Relaxed surfaces of TiNb6Mo3 (C2/m)

Miller indices refer to the conventional cell with roughly a = 13.8 Å, b = 4.6 Å, c = 5.6 Å, beta = 105.8°. A slab's termination, or an adsorbate's site, needn't be the most stable one. Unless it was free, the lattice is the bulk crystal's, which may come from another functional.

A (11-3) slab (18 Mo, 36 Nb and 6 Ti atoms), relaxed in r2SCAN with the first 24 atoms held:
60
Lattice="7.31 0 0 -1.6847 13.618 0 0 0 24.8213" pbc="T T F"
Mo 0.718 3.105 10.448
Nb 2.819 4.901 10.586
Nb 5.069 6.605 10.812
Nb -0.024 8.362 10.946
Mo 2.053 10.144 11.135
Ti 4.237 11.897 11.303
Mo 0.796 0.032 11.472
Nb 2.873 1.814 11.661
Nb 5.09 3.571 11.794
Nb 0.031 5.275 12.02
Mo 2.131 7.071 12.159
Nb 4.231 8.867 12.298
Nb -0.829 10.571 12.524
Nb 1.389 12.328 12.657
Mo 5.151 0.492 12.846
Ti 0.025 2.245 13.015
Mo 2.208 3.998 13.183
Nb 4.286 5.78 13.372
Nb -0.807 7.536 13.505
Nb 1.443 9.241 13.732
Mo 3.543 11.037 13.87
Nb 5.644 12.832 14.009
Nb 2.269 0.919 14.235
Nb 4.486 2.675 14.368
Nb 4.624 0.357 7.677
Nb 0.613 12.132 7.658
Mo 6.475 2.065 7.932
Ti 1.276 4.01 8.089
Mo 3.558 5.7 8.312
Nb 5.556 7.45 8.345
Nb 0.463 9.178 8.419
Nb 2.791 10.905 8.634
Mo 4.944 12.731 8.781
Nb 1.42 0.883 8.909
Nb 3.687 2.7 8.977
Nb 5.867 4.409 9.226
Mo 0.627 6.239 9.404
Ti 2.804 7.94 9.635
Mo 4.953 9.649 9.752
Nb -0.199 11.428 9.981
Nb 2.024 13.234 10.065
Nb 5.899 1.33 10.339
Mo 6.568 4.48 14.526
Ti 1.409 6.169 14.7
Mo 3.602 7.939 14.897
Nb 5.772 9.756 15.134
Nb 0.583 11.464 15.296
Nb 2.832 13.213 15.412
Mo 6.629 1.401 15.563
Nb 1.458 3.155 15.684
Nb 3.653 4.888 16.023
Nb 5.889 6.697 16.1
Mo 0.776 8.434 16.214
Ti 2.975 10.155 16.264
Mo 5.122 12.063 16.433
Nb 1.369 0.114 16.649
Nb 3.801 1.943 16.766
Nb 6.086 3.739 16.966
Mo 0.683 5.371 17.04
Nb 2.721 7.203 17.156

A (60-1) slab (30 Mo, 60 Nb and 10 Ti atoms), relaxed in r2SCAN:
100
Lattice="9.0885 0 0 2.2721 16.3887 0 0 0 26.2169" pbc="T T F"
Mo 2.27 13.958 7.677
Nb 2.285 6.798 7.902
Nb 6.804 6.755 7.883
Mo 2.093 0.142 8.087
Mo 6.991 0.141 8.087
Nb 9.091 1.994 8.24
Nb 4.539 1.834 8.317
Nb 9.096 8.944 8.303
Nb 4.535 8.976 8.303
Ti 2.271 11.333 8.563
Nb 2.306 4.181 8.708
Nb 6.782 4.196 8.708
Ti 6.819 11.174 8.677
Nb 4.428 13.573 8.842
Nb 9.201 13.569 8.845
Mo 9.086 6.444 9.247
Mo 4.546 6.456 9.262
Nb 6.815 15.879 9.357
Nb 2.269 15.861 9.502
Mo 2.272 8.693 9.669
Mo 6.816 8.674 9.684
Nb 2.265 1.757 10.023
Nb 6.822 1.759 10.016
Mo 4.552 10.972 10.05
Mo 9.081 10.968 10.056
Nb 4.542 3.957 10.419
Nb 9.089 3.975 10.405
Nb 6.814 13.301 10.464
Nb 2.272 13.264 10.588
Ti 2.274 6.146 10.813
Ti 6.815 6.155 10.817
Nb 4.568 15.484 11.013
Nb 9.062 15.484 11.012
Nb 4.546 8.356 11.282
Nb 9.087 8.363 11.282
Mo 4.544 1.38 11.491
Mo 9.086 1.397 11.524
Nb 2.271 10.665 11.634
Nb 6.818 10.689 11.639
Mo 2.279 3.662 11.974
Mo 6.808 3.662 11.97
Nb 4.547 12.942 12.198
Nb 9.086 12.941 12.202
Mo 4.546 5.883 12.505
Mo 9.087 5.888 12.459
Nb 6.816 15.246 12.68
Nb 2.272 15.259 12.715
Nb 2.273 8.147 12.916
Nb 6.816 8.151 12.931
Ti 2.285 1.088 13.111
Ti 6.803 1.089 13.106
Nb 4.545 10.415 13.286
Nb 9.088 10.418 13.301
Nb 4.544 3.32 13.537
Nb 9.089 3.307 13.501
Mo 6.814 12.682 13.712
Mo 2.274 12.677 13.758
Nb 2.275 5.624 14.014
Nb 6.813 5.624 14.019
Mo 4.552 14.903 14.247
Mo 9.081 14.904 14.243
Nb 4.543 7.876 14.578
Nb 9.09 7.9 14.583
Mo 4.544 0.797 14.726
Mo 9.091 0.78 14.693
Nb 2.274 10.202 14.934
Nb 6.814 10.209 14.935
Nb 2.298 3.082 15.205
Nb 6.793 3.081 15.204
Ti 4.546 12.411 15.4
Ti 9.087 12.419 15.404
Nb 9.088 5.301 15.628
Nb 4.546 5.265 15.753
Nb 2.272 14.59 15.812
Nb 6.819 14.608 15.798
Nb 2.267 0.418 16.201
Nb 6.824 0.42 16.194
Mo 2.279 7.597 16.161
Mo 6.808 7.593 16.167
Mo 4.544 9.891 16.533
Mo 9.088 9.872 16.548
Nb 9.091 2.704 16.715
Nb 4.545 2.687 16.86
Mo 2.274 12.122 16.97
Mo 6.814 12.11 16.955
Nb 2.159 4.996 17.372
Nb 6.932 4.992 17.375
Ti 4.541 7.391 17.54
Nb 4.578 14.37 17.508
Nb 9.054 14.384 17.509
Ti 9.09 7.233 17.654
Nb 4.55 0.343 17.899
Nb 2.265 9.621 17.914
Nb 6.826 9.589 17.914
Nb 9.086 0.182 17.977
Mo 2.097 2.035 18.13
Mo 6.996 2.034 18.13
Nb 4.557 11.811 18.334
Nb 9.076 11.768 18.315
Mo 9.091 4.607 18.54

A (51-1) slab (15 Mo, 30 Nb and 5 Ti atoms), relaxed in r2SCAN with the first 18 atoms held:
50
Lattice="7.2037 0 0 -1.3712 10.1886 0 0 0 26.0933" pbc="T T F"
Ti 1.495 7.534 11.055
Mo 3.648 5.752 11.303
Nb 5.773 4.023 11.456
Nb 0.754 2.245 11.74
Nb 2.867 0.382 12.032
Mo 3.664 8.861 12.216
Nb 5.832 7.152 12.399
Nb 0.741 5.289 12.691
Nb 2.927 3.511 12.975
Mo 5.051 1.782 13.128
Ti 0 0 13.376
Mo 0.782 8.407 13.624
Nb 2.906 6.678 13.777
Nb 5.091 4.899 14.061
Nb 0 3.036 14.353
Mo 2.169 1.327 14.537
Nb 2.966 9.807 14.72
Nb 5.078 7.944 15.012
Nb 0.158 5.28 7.612
Mo 2.185 3.614 7.816
Nb 4.356 2.018 7.926
Nb 4.99 10.181 8.126
Mo 2.095 6.639 8.55
Nb -0.026 8.327 8.472
Ti 4.308 4.933 8.763
Mo 6.541 3.08 8.996
Nb 1.437 1.296 9.15
Nb 2.272 9.754 9.324
Nb 4.323 7.913 9.672
Mo -0.665 6.172 9.903
Nb 1.513 4.458 10.138
Nb 3.627 2.631 10.36
Nb 5.779 0.84 10.621
Mo -0.65 9.313 10.782
Nb 0.08 6.195 15.278
Mo 2.212 4.458 15.484
Ti 4.329 2.641 15.681
Mo 6.461 0.906 15.934
Nb 0.057 9.367 16.051
Nb 2.264 7.597 16.503
Nb 4.394 5.679 16.686
Mo 6.503 4.029 16.816
Nb 1.464 2.27 17.045
Nb 3.575 0.425 17.386
Mo -0.561 7.174 17.533
Nb 4.488 8.887 17.574
Ti 1.528 5.206 17.85
Mo 3.752 3.374 18.041
Nb 5.757 1.869 18.252
Nb -0.659 10.146 18.463

A (401) slab (24 Mo, 48 Nb and 8 Ti atoms), relaxed in r2SCAN:
80
Lattice="9.0885 0 0 2.2721 14.6229 0 0 0 25.0343" pbc="T T F"
Ti 2.293 14.531 7.652
Nb 2.28 9.078 7.929
Nb 6.816 9.147 7.932
Nb 2.324 3.951 8.272
Nb 6.772 3.967 8.274
Mo 4.491 13.124 8.416
Mo 9.145 13.119 8.425
Nb 4.546 7.582 8.572
Nb 9.088 7.581 8.577
Mo 4.548 2.472 8.812
Mo 9.089 2.47 8.813
Nb 2.273 11.715 8.934
Nb 6.813 11.69 8.918
Mo 2.273 6.4 9.338
Mo 6.818 6.406 9.338
Nb 2.237 1.099 9.406
Nb 6.858 1.096 9.405
Nb 4.536 10.242 9.549
Nb 9.099 10.236 9.55
Ti 4.547 4.93 10.006
Ti 9.089 4.891 9.985
Nb 6.82 14.193 10.048
Nb 2.272 14.179 10.222
Nb 2.273 8.846 10.571
Nb 6.818 8.853 10.574
Mo 2.296 3.539 10.757
Mo 6.795 3.544 10.758
Nb 4.547 12.736 10.985
Nb 9.086 12.727 10.984
Mo 4.552 7.448 11.263
Mo 9.082 7.44 11.255
Nb 4.547 2.126 11.431
Nb 9.087 2.144 11.472
Mo 2.274 11.34 11.71
Mo 6.814 11.363 11.687
Nb 2.272 6.037 12.014
Nb 6.817 6.042 12.037
Nb 2.298 0.645 12.22
Nb 6.792 0.641 12.21
Ti 4.551 9.935 12.515
Ti 9.082 9.933 12.519
Nb 4.569 4.604 12.825
Nb 9.063 4.6 12.815
Nb 2.272 13.831 13.02
Nb 6.816 13.826 12.997
Mo 2.271 8.528 13.325
Mo 6.819 8.505 13.347
Nb 2.274 3.101 13.563
Nb 6.813 3.119 13.603
Mo 4.551 12.428 13.78
Mo 9.081 12.42 13.771
Nb 9.086 7.132 14.049
Nb 4.547 7.141 14.051
Mo 4.565 1.702 14.276
Mo 9.065 1.706 14.278
Nb 2.271 11.022 14.463
Nb 6.815 11.016 14.46
Nb 2.272 5.689 14.813
Ti 6.814 0.315 15.028
Ti 2.271 0.354 15.049
Nb 6.813 5.675 14.986
Nb 4.534 9.632 15.485
Nb 9.097 9.626 15.485
Nb 4.502 4.149 15.63
Nb 9.124 4.146 15.628
Mo 2.271 13.468 15.696
Mo 6.815 13.462 15.696
Nb 2.271 8.153 16.101
Nb 6.819 8.178 16.117
Mo 2.272 2.776 16.222
Mo 6.813 2.773 16.223
Nb 4.545 12.287 16.457
Nb 9.086 12.286 16.462
Mo 4.488 6.749 16.609
Mo 9.142 6.744 16.619
Nb 4.588 1.278 16.76
Nb 9.036 1.294 16.762
Nb 6.817 10.721 17.103
Nb 2.264 10.79 17.106
Ti 2.251 5.337 17.382

A (31-1) slab (24 Mo, 48 Nb and 8 Ti atoms), relaxed in r2SCAN:
80
Lattice="8.0242 0 0 -2.685 14.155 0 0 0 26.7783" pbc="T T F"
Ti 0.032 0.15 7.69
Mo 1.256 2.449 7.959
Mo -0.068 9.702 8.05
Nb 2.406 4.883 8.245
Nb 1.13 12.008 8.199
Nb 5.27 0.367 8.313
Nb 3.947 7.434 8.415
Nb 6.799 2.733 8.612
Nb 5.402 9.862 8.644
Mo -0.056 5.173 8.974
Mo -1.371 12.232 8.996
Nb 1.214 7.564 9.243
Nb 2.577 0.502 9.263
Nb 4.001 2.906 9.401
Nb 2.628 9.944 9.397
Nb 5.296 5.415 9.712
Nb 3.976 12.502 9.697
Mo -1.416 7.823 10.009
Mo -0.08 0.735 10.148
Ti 1.279 3.14 10.438
Ti -0.059 10.278 10.446
Mo 2.595 5.6 10.676
Mo 1.294 12.685 10.684
Nb 5.256 0.958 11.006
Nb 3.908 8.034 11.014
Nb 6.57 3.454 11.26
Nb 5.236 10.495 11.285
Nb -0.026 5.851 11.562
Nb -1.355 12.93 11.611
Mo 2.617 1.226 11.915
Mo 1.25 8.302 11.889
Nb 3.87 3.663 12.219
Nb 2.527 10.739 12.21
Nb 5.289 6.103 12.473
Nb 3.932 13.153 12.521
Nb -0.059 1.476 12.764
Nb -1.391 8.565 12.756
Mo 1.232 3.873 13.111
Mo -0.105 10.958 13.128
Ti 2.567 6.325 13.376
Ti 1.237 13.4 13.402
Mo 5.258 1.696 13.667
Mo 3.909 8.767 13.651
Nb 6.549 4.094 14.015
Nb 5.195 11.159 14.022
Nb -0.128 6.571 14.257
Nb -1.484 13.622 14.305
Nb 2.62 1.907 14.56
Nb 1.277 8.986 14.568
Mo 3.873 4.343 14.864
Mo 2.555 11.423 14.889
Nb 5.159 6.795 15.168
Nb 3.83 13.874 15.216
Nb -0.081 2.116 15.518
Nb -1.432 9.23 15.493
Nb 1.233 4.612 15.772
Nb -0.103 11.69 15.764
Mo 2.51 7.04 16.095
Mo 1.209 14.124 16.102
Ti 5.21 2.429 16.341
Ti 3.863 9.447 16.332
Mo 6.569 4.835 16.631
Mo 5.22 11.902 16.769
Nb 1.194 0.155 17.066
Nb -0.171 7.223 17.081
Nb 2.488 2.663 17.377
Nb 1.177 9.781 17.381
Nb 3.912 5.067 17.515
Nb 2.59 12.16 17.535
Mo 6.546 0.397 17.804
Mo 5.176 7.493 17.782
Nb -1.598 9.863 18.134
Nb -0.309 2.837 18.166
Nb -0.143 12.291 18.364
Nb 4.083 0.686 18.534
Nb 1.22 5.202 18.465
Nb 2.675 7.716 18.579
Mo 3.873 10.023 18.728
Mo 5.234 3.121 18.82
Ti 6.458 5.419 19.089
